Relaxed structures from a DFT study of CNH adsorbed on Co/Si-terminated CoSi2(110)

They can include metastable forms and reference structures, such as a clean host or a free molecule. Learned potentials proposed many of the starting structures, and made any amorphous part.

A slab (CCo30HNSi60), relaxed in rev-vdW-DF2 with the first 54 atoms held:
93
Lattice="11.3475 0 0 -3.7825 10.6985 0 0 0 25" pbc="T T F"
Co 0 0 6
Si 6.935 0.446 6
Si 9.456 1.337 6
Co 5.043 1.783 6
Si 0.63 2.229 6
Si 3.152 3.12 6
Co -1.261 3.566 6
Si 5.674 4.012 6
Si 8.195 4.904 6
Co 3.783 5.349 6
Si -0.63 5.795 6
Si 1.891 6.687 6
Co -2.522 7.132 6
Si 4.413 7.578 6
Si 6.935 8.47 6
Co 2.522 8.915 6
Si -1.891 9.361 6
Si 0.63 10.253 6
Si 1.261 0.446 7.891
Co 8.195 0.892 7.891
Si 3.783 1.337 7.891
Si 6.304 2.229 7.891
Co 1.891 2.675 7.891
Si 8.826 3.12 7.891
Si 0 4.012 7.891
Co 6.935 4.458 7.891
Si 2.522 4.904 7.891
Si 5.043 5.795 7.891
Co 0.63 6.241 7.891
Si 7.565 6.687 7.891
Si -1.261 7.578 7.891
Co 5.674 8.024 7.891
Si 1.261 8.47 7.891
Si 3.782 9.361 7.891
Co -0.63 9.807 7.891
Si 6.304 10.253 7.891
Co 0 0 9.783
Si 6.935 0.446 9.783
Si 9.456 1.337 9.783
Co 5.043 1.783 9.783
Si 0.63 2.229 9.783
Si 3.152 3.12 9.783
Co -1.261 3.566 9.783
Si 5.674 4.012 9.783
Si 8.195 4.904 9.783
Co 3.783 5.349 9.783
Si -0.63 5.795 9.783
Si 1.891 6.687 9.783
Co -2.522 7.132 9.783
Si 4.413 7.578 9.783
Si 6.935 8.47 9.783
Co 2.522 8.915 9.783
Si -1.891 9.361 9.783
Si 0.63 10.253 9.783
Co 8.172 0.897 11.609
Co 1.914 2.67 11.616
Co 6.941 4.434 11.622
Co 5.687 8.034 11.648
Co -0.636 9.83 11.645
Si 1.238 0.459 11.713
Si 3.82 1.356 11.742
Si 6.267 2.215 11.745
Si 8.842 3.108 11.712
Si 0.004 3.977 11.699
Si 2.542 4.898 11.688
Si 5.053 5.791 11.68
Co 0.615 6.231 11.682
Si 7.571 6.667 11.69
Si -1.274 7.598 11.69
Si 1.255 8.476 11.678
Si 3.769 9.364 11.686
Si 6.297 10.283 11.7
Si -0.711 5.732 13.492
Si 1.959 6.702 13.485
Co 8.814 7.131 13.546
Si 4.405 7.58 13.515
Si 6.949 8.515 13.522
Co 2.508 8.93 13.549
Si 0.607 10.23 13.545
Co 11.317 0.07 13.578
Si 6.99 0.448 13.572
Si 9.325 1.276 13.6
Si 0.745 2.282 13.593
Si 3.104 3.122 13.573
Co 10.106 3.489 13.576
Si 5.738 4.05 13.561
Si 8.171 4.867 13.585
Co 3.813 5.335 13.55
Si -1.912 9.379 13.558
Co 5.044 1.789 13.73
C 5.102 1.801 15.514
N 5.068 1.79 16.705
H 5.6 1.918 17.552

A slab (CCo30HNSi60), relaxed in rev-vdW-DF2 with the first 54 atoms held:
93
Lattice="11.3475 0 0 -3.7825 10.6985 0 0 0 25" pbc="T T F"
Co 0 0 6
Si 6.935 0.446 6
Si 9.456 1.337 6
Co 5.043 1.783 6
Si 0.63 2.229 6
Si 3.152 3.12 6
Co -1.261 3.566 6
Si 5.674 4.012 6
Si 8.195 4.904 6
Co 3.783 5.349 6
Si -0.63 5.795 6
Si 1.891 6.687 6
Co -2.522 7.132 6
Si 4.413 7.578 6
Si 6.935 8.47 6
Co 2.522 8.915 6
Si -1.891 9.361 6
Si 0.63 10.253 6
Si 1.261 0.446 7.891
Co 8.195 0.892 7.891
Si 3.783 1.337 7.891
Si 6.304 2.229 7.891
Co 1.891 2.675 7.891
Si 8.826 3.12 7.891
Si 0 4.012 7.891
Co 6.935 4.458 7.891
Si 2.522 4.904 7.891
Si 5.043 5.795 7.891
Co 0.63 6.241 7.891
Si 7.565 6.687 7.891
Si -1.261 7.578 7.891
Co 5.674 8.024 7.891
Si 1.261 8.47 7.891
Si 3.782 9.361 7.891
Co -0.63 9.807 7.891
Si 6.304 10.253 7.891
Co 0 0 9.783
Si 6.935 0.446 9.783
Si 9.456 1.337 9.783
Co 5.043 1.783 9.783
Si 0.63 2.229 9.783
Si 3.152 3.12 9.783
Co -1.261 3.566 9.783
Si 5.674 4.012 9.783
Si 8.195 4.904 9.783
Co 3.783 5.349 9.783
Si -0.63 5.795 9.783
Si 1.891 6.687 9.783
Co -2.522 7.132 9.783
Si 4.413 7.578 9.783
Si 6.935 8.47 9.783
Co 2.522 8.915 9.783
Si -1.891 9.361 9.783
Si 0.63 10.253 9.783
Co 8.171 0.897 11.607
Co 1.914 2.671 11.616
Co 6.942 4.435 11.621
Co 5.687 8.034 11.645
Si 1.237 0.461 11.713
Si 3.819 1.357 11.742
Si 6.266 2.216 11.745
Si 8.842 3.107 11.713
Si 0.004 3.976 11.699
Si 2.543 4.898 11.688
Si 5.054 5.791 11.68
Co 0.614 6.231 11.687
Si 7.57 6.667 11.69
Si -1.275 7.598 11.69
Si 1.256 8.475 11.677
Si 3.77 9.364 11.686
Co -0.636 9.83 11.65
Si 6.297 10.283 11.7
Si -0.718 5.727 13.49
Si 1.966 6.703 13.481
Co 8.812 7.131 13.545
Si 4.411 7.581 13.518
Si 6.944 8.516 13.526
Co 2.511 8.93 13.549
Si 0.616 10.234 13.539
Co 11.314 0.075 13.579
Si 6.99 0.451 13.575
Si 9.317 1.274 13.602
Si 0.748 2.283 13.593
Si 3.104 3.124 13.571
Co 10.106 3.484 13.577
Si 5.744 4.05 13.564
Si 8.169 4.864 13.587
Co 3.817 5.335 13.551
Si -1.923 9.378 13.553
Co 5.043 1.791 13.731
C 5.077 1.8 15.516
N 5.024 1.786 16.705
H 5.536 1.915 17.565

A slab (CCo30HNSi60), relaxed in rev-vdW-DF2 with the first 54 atoms held:
93
Lattice="11.3475 0 0 -3.7825 10.6985 0 0 0 25" pbc="T T F"
Co 0 0 6
Si 6.935 0.446 6
Si 9.456 1.337 6
Co 5.043 1.783 6
Si 0.63 2.229 6
Si 3.152 3.12 6
Co -1.261 3.566 6
Si 5.674 4.012 6
Si 8.195 4.904 6
Co 3.783 5.349 6
Si -0.63 5.795 6
Si 1.891 6.687 6
Co -2.522 7.132 6
Si 4.413 7.578 6
Si 6.935 8.47 6
Co 2.522 8.915 6
Si -1.891 9.361 6
Si 0.63 10.253 6
Si 1.261 0.446 7.891
Co 8.195 0.892 7.891
Si 3.783 1.337 7.891
Si 6.304 2.229 7.891
Co 1.891 2.675 7.891
Si 8.826 3.12 7.891
Si 0 4.012 7.891
Co 6.935 4.458 7.891
Si 2.522 4.904 7.891
Si 5.043 5.795 7.891
Co 0.63 6.241 7.891
Si 7.565 6.687 7.891
Si -1.261 7.578 7.891
Co 5.674 8.024 7.891
Si 1.261 8.47 7.891
Si 3.782 9.361 7.891
Co -0.63 9.807 7.891
Si 6.304 10.253 7.891
Co 0 0 9.783
Si 6.935 0.446 9.783
Si 9.456 1.337 9.783
Co 5.043 1.783 9.783
Si 0.63 2.229 9.783
Si 3.152 3.12 9.783
Co -1.261 3.566 9.783
Si 5.674 4.012 9.783
Si 8.195 4.904 9.783
Co 3.783 5.349 9.783
Si -0.63 5.795 9.783
Si 1.891 6.687 9.783
Co -2.522 7.132 9.783
Si 4.413 7.578 9.783
Si 6.935 8.47 9.783
Co 2.522 8.915 9.783
Si -1.891 9.361 9.783
Si 0.63 10.253 9.783
Co 8.182 0.882 11.649
Co 6.927 4.482 11.623
Co 0.608 6.245 11.615
Co 5.698 8.018 11.609
Co -0.624 9.783 11.645
Si 1.267 0.44 11.678
Si 3.796 1.317 11.69
Si 6.298 2.249 11.69
Co 1.906 2.684 11.681
Si 8.816 3.125 11.68
Si -0.02 4.017 11.688
Si 2.518 4.939 11.699
Si 5.026 5.808 11.713
Si 7.603 6.7 11.745
Si -1.297 7.559 11.742
Si 1.284 8.456 11.713
Si 3.789 9.331 11.7
Si 6.318 10.25 11.686
Si 6.917 0.399 13.521
Si 9.466 1.336 13.514
Co 5.054 1.784 13.546
Si 0.565 2.215 13.486
Si 3.231 3.184 13.493
Co 10.056 3.58 13.55
Si -1.868 9.383 13.544
Co -3.769 10.685 13.549
Si 5.696 4.048 13.584
Si 8.132 4.866 13.562
Co 3.763 5.427 13.577
Si -0.582 5.792 13.572
Si 1.775 6.632 13.594
Si 4.545 7.639 13.6
Si 6.881 8.467 13.573
Co 2.552 8.844 13.579
Si 0.651 10.234 13.558
Co -2.52 7.127 13.73
C 8.794 7.116 15.515
N -2.5 7.129 16.704
H 8.335 6.992 17.562

A slab (CCo30HNSi60), relaxed in rev-vdW-DF2 with the first 54 atoms held:
93
Lattice="11.3475 0 0 -3.7825 10.6985 0 0 0 25" pbc="T T F"
Co 0 0 6
Si 6.935 0.446 6
Si 9.456 1.337 6
Co 5.043 1.783 6
Si 0.63 2.229 6
Si 3.152 3.12 6
Co -1.261 3.566 6
Si 5.674 4.012 6
Si 8.195 4.904 6
Co 3.783 5.349 6
Si -0.63 5.795 6
Si 1.891 6.687 6
Co -2.522 7.132 6
Si 4.413 7.578 6
Si 6.935 8.47 6
Co 2.522 8.915 6
Si -1.891 9.361 6
Si 0.63 10.253 6
Si 1.261 0.446 7.891
Co 8.195 0.892 7.891
Si 3.783 1.337 7.891
Si 6.304 2.229 7.891
Co 1.891 2.675 7.891
Si 8.826 3.12 7.891
Si 0 4.012 7.891
Co 6.935 4.458 7.891
Si 2.522 4.904 7.891
Si 5.043 5.795 7.891
Co 0.63 6.241 7.891
Si 7.565 6.687 7.891
Si -1.261 7.578 7.891
Co 5.674 8.024 7.891
Si 1.261 8.47 7.891
Si 3.782 9.361 7.891
Co -0.63 9.807 7.891
Si 6.304 10.253 7.891
Co 0 0 9.783
Si 6.935 0.446 9.783
Si 9.456 1.337 9.783
Co 5.043 1.783 9.783
Si 0.63 2.229 9.783
Si 3.152 3.12 9.783
Co -1.261 3.566 9.783
Si 5.674 4.012 9.783
Si 8.195 4.904 9.783
Co 3.783 5.349 9.783
Si -0.63 5.795 9.783
Si 1.891 6.687 9.783
Co -2.522 7.132 9.783
Si 4.413 7.578 9.783
Si 6.935 8.47 9.783
Co 2.522 8.915 9.783
Si -1.891 9.361 9.783
Si 0.63 10.253 9.783
Co 1.879 2.666 11.621
Co 0.635 6.239 11.627
Si -1.196 7.617 11.592
Co -0.63 9.839 11.604
Si 1.239 0.437 11.698
Co 8.185 0.878 11.662
Si 3.779 1.348 11.695
Si 6.288 2.205 11.691
Si 8.832 3.098 11.669
Si -0.013 4.017 11.692
Co 6.932 4.446 11.743
Si 2.506 4.89 11.688
Si 5.008 5.801 11.71
Si 7.565 6.667 11.652
Co 5.701 8.007 11.707
Si 1.261 8.486 11.693
Si 3.77 9.338 11.709
Si 6.302 10.251 11.663
Si 5.495 3.943 13.409
Co -2.485 7.267 13.44
Si 6.901 0.445 13.506
Si 9.489 1.361 13.537
Si 0.595 2.19 13.512
Co 10.069 3.587 13.547
Si -0.696 5.856 13.536
Si 1.812 6.682 13.545
Si 4.341 7.564 13.533
Co 5.003 1.747 13.575
Si 3.056 3.082 13.571
Si 8.221 4.938 13.611
Co 3.701 5.333 13.573
Co 2.474 8.919 13.572
Si -1.822 9.455 13.613
Si 0.531 10.215 13.58
Co 7.534 10.639 13.552
Si 6.681 8.54 13.872
C 7.49 6.968 14.591
N 7.251 5.748 15.015
H 6.402 5.485 15.538

A slab (CCo30HNSi60), relaxed in rev-vdW-DF2 with the first 54 atoms held:
93
Lattice="11.3475 0 0 -3.7825 10.6985 0 0 0 25" pbc="T T F"
Co 0 0 6
Si 6.935 0.446 6
Si 9.456 1.337 6
Co 5.043 1.783 6
Si 0.63 2.229 6
Si 3.152 3.12 6
Co -1.261 3.566 6
Si 5.674 4.012 6
Si 8.195 4.904 6
Co 3.783 5.349 6
Si -0.63 5.795 6
Si 1.891 6.687 6
Co -2.522 7.132 6
Si 4.413 7.578 6
Si 6.935 8.47 6
Co 2.522 8.915 6
Si -1.891 9.361 6
Si 0.63 10.253 6
Si 1.261 0.446 7.891
Co 8.195 0.892 7.891
Si 3.783 1.337 7.891
Si 6.304 2.229 7.891
Co 1.891 2.675 7.891
Si 8.826 3.12 7.891
Si 0 4.012 7.891
Co 6.935 4.458 7.891
Si 2.522 4.904 7.891
Si 5.043 5.795 7.891
Co 0.63 6.241 7.891
Si 7.565 6.687 7.891
Si -1.261 7.578 7.891
Co 5.674 8.024 7.891
Si 1.261 8.47 7.891
Si 3.782 9.361 7.891
Co -0.63 9.807 7.891
Si 6.304 10.253 7.891
Co 0 0 9.783
Si 6.935 0.446 9.783
Si 9.456 1.337 9.783
Co 5.043 1.783 9.783
Si 0.63 2.229 9.783
Si 3.152 3.12 9.783
Co -1.261 3.566 9.783
Si 5.674 4.012 9.783
Si 8.195 4.904 9.783
Co 3.783 5.349 9.783
Si -0.63 5.795 9.783
Si 1.891 6.687 9.783
Co -2.522 7.132 9.783
Si 4.413 7.578 9.783
Si 6.935 8.47 9.783
Co 2.522 8.915 9.783
Si -1.891 9.361 9.783
Si 0.63 10.253 9.783
Co 8.205 0.898 11.608
Co 0.622 6.247 11.645
Co 5.681 8.041 11.63
Co -0.636 9.807 11.634
Si 1.25 0.436 11.692
Si 3.81 1.323 11.697
Si 6.298 2.215 11.712
Co 1.921 2.668 11.693
Si 8.845 3.114 11.701
Si 0.006 4.008 11.685
Co 6.912 4.435 11.697
Si 2.521 4.907 11.677
Si 5.035 5.829 11.654
Si 7.571 6.688 11.689
Si -1.277 7.583 11.697
Si 1.272 8.482 11.696
Si 3.775 9.36 11.683
Si 6.32 10.268 11.708
Si 7.075 0.408 13.545
Si 0.605 2.208 13.504
Si 3.267 3.116 13.521
Si 8.233 4.924 13.494
Co 3.782 5.365 13.516
Si -0.632 5.795 13.527
Si 1.924 6.705 13.503
Si 4.427 7.593 13.544
Si 6.902 8.45 13.536
Si -1.87 9.383 13.547
Si 0.594 10.231 13.538
Si 9.42 1.316 13.569
Co -1.241 3.565 13.567
Si 5.698 4.119 13.637
Co -2.52 7.147 13.572
Co 2.527 8.94 13.572
Co -3.778 10.691 13.578
Co 5.153 1.685 13.656
C 5.95 2.799 15.005
N 6.29 2.756 16.197
H 6.247 1.87 16.717
